Relaxed structures: Fm-3m CsH(100) on Pm-3m SrTiO3(100)

4 cells of CsH(100) on 5 of SrTiO3(100), with [01-1] along [012]; the film is strained by −2.3% and −2.3% in the plane and +0.1% along its normal. The learned potential PET-MAD placed the film on the substrate, for up to three pairs of terminations. DFT then relaxed up to 6 Å on each side of the interface, with the rest of the substrate held and the rest of the film rigid, and the same atoms of each slab alone.

The interface (24 Cs, 24 H, 75 O, 25 Sr and 25 Ti atoms), relaxed in r2SCAN+rVV10:
173
Lattice="3.902 7.804 0 -7.804 3.902 0 0 0 50.4" pbc="T T F"
O -1.954 1.948 6.691
O -5.856 5.85 6.691
O -1.954 5.85 6.691
O 1.948 5.85 6.691
O -1.954 9.752 6.691
Sr -7.8 3.904 6.9
Sr -3.898 3.904 6.9
Sr 0.004 3.904 6.9
Sr -3.898 7.806 6.9
Sr 0.004 7.806 6.9
O -0.001 1.949 8.637
Ti -1.95 1.952 8.592
O -5.854 3.9 8.636
O -1.952 3.9 8.636
O 1.95 3.9 8.636
Ti -5.852 5.854 8.592
O -3.903 5.851 8.637
Ti -1.95 5.854 8.592
O -0.001 5.851 8.637
Ti 1.952 5.854 8.592
O -1.952 7.802 8.636
O 1.95 7.802 8.636
O -3.903 9.753 8.637
Ti -1.95 9.756 8.592
O -0.001 9.753 8.637
O -1.952 1.949 10.603
Sr -7.802 3.903 10.645
Sr -3.9 3.903 10.645
Sr 0.002 3.903 10.645
O -5.854 5.851 10.603
O -1.952 5.851 10.603
O 1.95 5.851 10.603
Sr -3.9 7.805 10.645
Sr 0.002 7.805 10.645
O -1.952 9.753 10.603
O -3.902 1.951 12.538
Ti -1.951 1.951 12.538
O 0 1.951 12.538
O -5.853 3.902 12.538
O -1.951 3.902 12.538
O 1.951 3.902 12.538
Ti -5.853 5.853 12.538
O -3.902 5.853 12.538
Ti -1.951 5.853 12.538
O 0 5.853 12.538
Ti 1.951 5.853 12.538
O -1.951 7.804 12.538
O 1.951 7.804 12.538
O -3.902 9.755 12.538
Ti -1.951 9.755 12.538
Sr 0 0 14.489
O -1.951 1.951 14.489
Sr -3.902 3.902 14.489
Sr 0 3.902 14.489
O -5.853 5.853 14.489
O -1.951 5.853 14.489
O 1.951 5.853 14.489
Sr -3.902 7.804 14.489
Sr 0 7.804 14.489
O -1.951 9.755 14.489
O -3.902 1.951 16.44
Ti -1.951 1.951 16.44
O 0 1.951 16.44
O -5.853 3.902 16.44
O -1.951 3.902 16.44
O 1.951 3.902 16.44
Ti -5.853 5.853 16.44
O -3.902 5.853 16.44
Ti -1.951 5.853 16.44
O 0 5.853 16.44
Ti 1.951 5.853 16.44
O -1.951 7.804 16.44
O 1.951 7.804 16.44
O -3.902 9.755 16.44
Ti -1.951 9.755 16.44
Sr 0 0 18.391
O -1.951 1.951 18.391
Sr -3.902 3.902 18.391
Sr 0 3.902 18.391
O -5.853 5.853 18.391
O -1.951 5.853 18.391
O 1.951 5.853 18.391
Sr -3.902 7.804 18.391
Sr 0 7.804 18.391
O -1.951 9.755 18.391
Ti -1.976 1.923 20.31
O -3.879 1.961 20.339
O 0.013 1.968 20.326
O -5.838 3.925 20.34
O -1.934 3.914 20.336
Ti -5.876 5.827 20.307
Ti -1.976 5.831 20.304
Ti 1.926 5.828 20.301
O 0.012 5.865 20.321
O -5.839 7.817 20.32
O -1.94 7.806 20.342
O 1.965 7.815 20.349
O -3.902 9.771 20.349
O -3.889 5.868 20.352
Ti -1.975 9.731 20.395
O -1.921 1.986 22.295
O 1.942 5.824 22.289
O -5.875 5.893 22.292
O -1.894 5.87 22.29
O -1.925 9.776 22.293
Sr -3.958 3.831 22.414
Sr -0.027 3.869 22.366
Sr -3.894 7.821 22.396
Sr -0.062 7.829 22.402
Sr -3.874 11.654 22.399
Ti -1.971 1.868 24.116
Ti -5.879 5.831 24.112
Ti -2.012 5.785 24.097
Ti 1.871 5.819 24.098
O -3.867 5.889 24.155
O 2.003 7.813 24.159
O -3.82 1.968 24.269
O 0.036 1.987 24.274
O -1.929 3.947 24.251
O -5.816 3.975 24.255
O 0.028 5.91 24.27
O -1.933 7.836 24.285
O -5.812 7.851 24.271
O -3.877 9.786 24.27
Ti -2.034 9.692 24.399
H -1.962 9.815 26.234
Cs -3.114 3.349 27.183
Cs -0.83 7.035 27.233
Cs -7.13 4.934 27.292
Cs -4.919 8.765 27.309
H -0.078 4.073 27.608
H -4.136 6.017 27.598
H 1.8 8.136 27.593
H -1.052 7.039 30.513
H -4.86 8.986 30.499
H -3.022 3.112 30.566
Cs -0.053 4.056 30.558
H -6.885 4.973 30.553
Cs -3.972 6.025 30.601
Cs 1.873 7.996 30.601
Cs -1.97 9.925 30.695
Cs -2.978 3.105 33.736
H -0.051 4.081 33.736
Cs -6.88 5.056 33.736
H -3.953 6.032 33.736
Cs -1.027 7.007 33.736
H 1.9 7.983 33.736
Cs -4.929 8.958 33.736
H -2.002 9.934 33.736
H -2.978 3.105 36.895
Cs -0.051 4.081 36.895
H -6.88 5.056 36.895
Cs -3.953 6.032 36.895
H -1.027 7.007 36.895
Cs 1.9 7.983 36.895
H -4.929 8.958 36.895
Cs -2.002 9.934 36.895
Cs -2.969 3.113 40.062
H -0.052 4.083 40.096
Cs -6.871 5.064 40.062
H -3.953 6.034 40.096
Cs -1.018 7.015 40.062
H 1.899 7.985 40.096
Cs -4.92 8.966 40.062
H -2.002 9.936 40.096
H -2.988 3.094 43.129
H -6.89 5.045 43.129
H -1.037 6.996 43.129
H -4.939 8.947 43.129
Cs -0.056 4.076 43.229
Cs -3.958 6.027 43.229
Cs 1.895 7.978 43.229
Cs -2.007 9.929 43.229

The strained slab of Fm-3m CsH(100) alone (24 Cs and 24 H atoms), relaxed in r2SCAN+rVV10:
48
Lattice="3.902 7.804 0 -7.804 3.902 0 0 0 30.24" pbc="T T F"
Cs -2.856 3.038 7.189
Cs -6.775 5.022 7.2
Cs -0.915 6.964 7.191
Cs -4.808 8.904 7.195
H 0.062 4.038 7.312
H -3.842 5.951 7.304
H 2.017 7.906 7.313
H -1.894 9.881 7.312
H -2.854 3.056 10.334
H -6.786 5.045 10.346
H -0.933 6.995 10.331
H -4.808 8.908 10.343
Cs 0.061 4.079 10.397
Cs -3.84 5.981 10.39
Cs 2.014 7.932 10.398
Cs -1.896 9.934 10.389
Cs -2.849 3.063 13.558
H 0.077 4.039 13.558
Cs -6.751 5.014 13.558
H -3.825 5.99 13.558
Cs -0.898 6.965 13.558
H 2.028 7.941 13.558
Cs -4.8 8.916 13.558
H -1.874 9.892 13.558
H -2.849 3.063 16.717
Cs 0.077 4.039 16.717
H -6.751 5.014 16.717
Cs -3.825 5.99 16.717
H -0.898 6.965 16.717
Cs 2.028 7.941 16.717
H -4.8 8.916 16.717
Cs -1.874 9.892 16.717
Cs -2.84 3.071 19.884
H 0.077 4.041 19.918
Cs -6.742 5.022 19.884
H -3.825 5.992 19.918
Cs -0.889 6.973 19.884
H 2.028 7.943 19.918
Cs -4.791 8.924 19.884
H -1.874 9.894 19.918
H -2.86 3.052 22.951
H -6.762 5.003 22.951
H -0.909 6.954 22.951
H -4.811 8.905 22.951
Cs 0.073 4.034 23.051
Cs -3.829 5.985 23.051
Cs 2.024 7.936 23.051
Cs -1.878 9.887 23.051

The interface (24 Cs, 24 H, 75 O, 25 Sr and 25 Ti atoms), relaxed in r2SCAN+rVV10:
173
Lattice="3.902 7.804 0 -7.804 3.902 0 0 0 50.4" pbc="T T F"
O -5.815 3.937 7.049
O -1.913 3.937 7.049
O -5.815 7.839 7.049
O -1.913 7.839 7.049
O 1.989 7.839 7.049
Ti -2.012 1.904 7.143
O -3.856 1.98 7.055
O 0.046 1.979 7.055
Ti -5.914 5.806 7.143
Ti -2.012 5.806 7.143
Ti 1.89 5.806 7.143
O -3.856 5.881 7.055
O 0.046 5.881 7.055
Ti -2.012 9.708 7.143
O -3.856 9.783 7.055
Sr -3.937 3.886 8.883
Sr -0.035 3.886 8.883
Sr -3.937 7.787 8.883
Sr -0.035 7.787 8.883
Sr 3.867 7.787 8.883
O -1.932 1.957 8.983
O -5.834 5.859 8.983
O -1.932 5.859 8.983
O 1.97 5.859 8.983
O -1.932 9.761 8.983
O -3.88 1.952 10.934
O 0.022 1.952 10.934
O -5.825 3.902 10.934
O -1.923 3.902 10.934
O -3.88 5.854 10.934
O 0.022 5.854 10.934
O -5.825 7.804 10.934
O -1.923 7.804 10.934
O 1.979 7.804 10.934
O -3.88 9.756 10.934
Ti -1.994 1.948 10.951
Ti -5.896 5.85 10.951
Ti -1.994 5.85 10.951
Ti 1.908 5.85 10.951
Ti -1.994 9.752 10.951
Sr 0 0 12.873
O -1.951 1.951 12.873
Sr -3.902 3.902 12.873
Sr 0 3.902 12.873
O -5.853 5.853 12.873
O -1.951 5.853 12.873
O 1.951 5.853 12.873
Sr -3.902 7.804 12.873
Sr 0 7.804 12.873
O -1.951 9.755 12.873
O -3.902 1.951 14.824
Ti -1.951 1.951 14.824
O 0 1.951 14.824
O -5.853 3.902 14.824
O -1.951 3.902 14.824
O 1.951 3.902 14.824
Ti -5.853 5.853 14.824
O -3.902 5.853 14.824
Ti -1.951 5.853 14.824
O 0 5.853 14.824
Ti 1.951 5.853 14.824
O -1.951 7.804 14.824
O 1.951 7.804 14.824
O -3.902 9.755 14.824
Ti -1.951 9.755 14.824
Sr 0 0 16.775
O -1.951 1.951 16.775
Sr -3.902 3.902 16.775
Sr 0 3.902 16.775
O -5.853 5.853 16.775
O -1.951 5.853 16.775
O 1.951 5.853 16.775
Sr -3.902 7.804 16.775
Sr 0 7.804 16.775
O -1.951 9.755 16.775
O -3.902 1.951 18.726
Ti -1.951 1.951 18.726
O 0 1.951 18.726
O -5.853 3.902 18.726
O -1.951 3.902 18.726
O 1.951 3.902 18.726
Ti -5.853 5.853 18.726
O -3.902 5.853 18.726
Ti -1.951 5.853 18.726
O 0 5.853 18.726
Ti 1.951 5.853 18.726
O -1.951 7.804 18.726
O 1.951 7.804 18.726
O -3.902 9.755 18.726
Ti -1.951 9.755 18.726
Sr -7.799 3.901 20.62
Sr -3.902 3.91 20.622
Sr -0.005 3.896 20.622
Sr -3.911 7.808 20.625
Sr -0.001 7.803 20.628
O -1.951 1.948 20.667
O 1.95 5.85 20.669
O -5.849 5.858 20.655
O -1.951 5.859 20.674
O -1.947 9.75 20.672
O -3.887 1.947 22.622
O 0.001 1.945 22.6
O -5.838 3.907 22.603
O -1.958 3.899 22.649
O 1.944 3.905 22.609
O -3.902 5.868 22.614
O -0.014 5.85 22.632
O -1.95 7.816 22.65
O 1.955 7.788 22.615
Ti -1.958 1.924 22.664
Ti -5.855 5.865 22.667
Ti -1.964 5.883 22.675
Ti 1.918 5.85 22.669
O -3.896 9.754 22.655
Ti -1.927 9.756 22.67
Sr -3.866 3.935 24.331
Sr -0.076 3.863 24.34
Sr -3.865 11.667 24.312
Sr -3.941 7.887 24.378
Sr 0.011 7.785 24.479
O -1.9 1.882 24.577
O 1.907 5.815 24.583
O -5.862 5.865 24.556
O -1.995 5.876 24.593
O -1.885 9.822 24.584
H 0.034 7.672 27.147
H -3.839 9.426 27.335
H -1.849 3.736 27.446
Cs -1.03 0.987 27.54
Cs -5.032 2.676 27.532
Cs -2.79 6.46 27.547
Cs 1.192 4.8 27.557
H -5.829 5.647 27.902
Cs -1.893 3.721 30.648
Cs -3.837 9.562 30.629
H -0.96 0.774 30.68
H -4.818 2.703 30.7
H 1.031 4.747 30.697
H -2.824 6.65 30.719
Cs 0.052 7.63 30.682
Cs -5.786 5.675 30.8
Cs -0.914 0.789 33.855
Cs -4.816 2.74 33.855
H -1.889 3.716 33.855
Cs 1.037 4.691 33.855
H -5.791 5.667 33.855
Cs -2.865 6.642 33.855
H 0.062 7.618 33.855
H -3.84 9.569 33.855
H -0.914 0.789 37.014
H -4.816 2.74 37.014
Cs -1.889 3.716 37.014
H 1.037 4.691 37.014
Cs -5.791 5.667 37.014
H -2.865 6.642 37.014
Cs 0.062 7.618 37.014
Cs -3.84 9.569 37.014
Cs -0.905 0.797 40.181
Cs -4.807 2.748 40.181
H -1.889 3.718 40.215
Cs 1.046 4.699 40.181
H -5.791 5.669 40.215
Cs -2.856 6.65 40.181
H 0.062 7.62 40.215
H -3.84 9.571 40.215
H -0.924 0.778 43.248
H -4.826 2.729 43.248
H 1.027 4.68 43.248
H -2.875 6.631 43.248
Cs -1.894 3.711 43.348
Cs -5.795 5.662 43.348
Cs 0.057 7.613 43.348
Cs -3.845 9.564 43.348
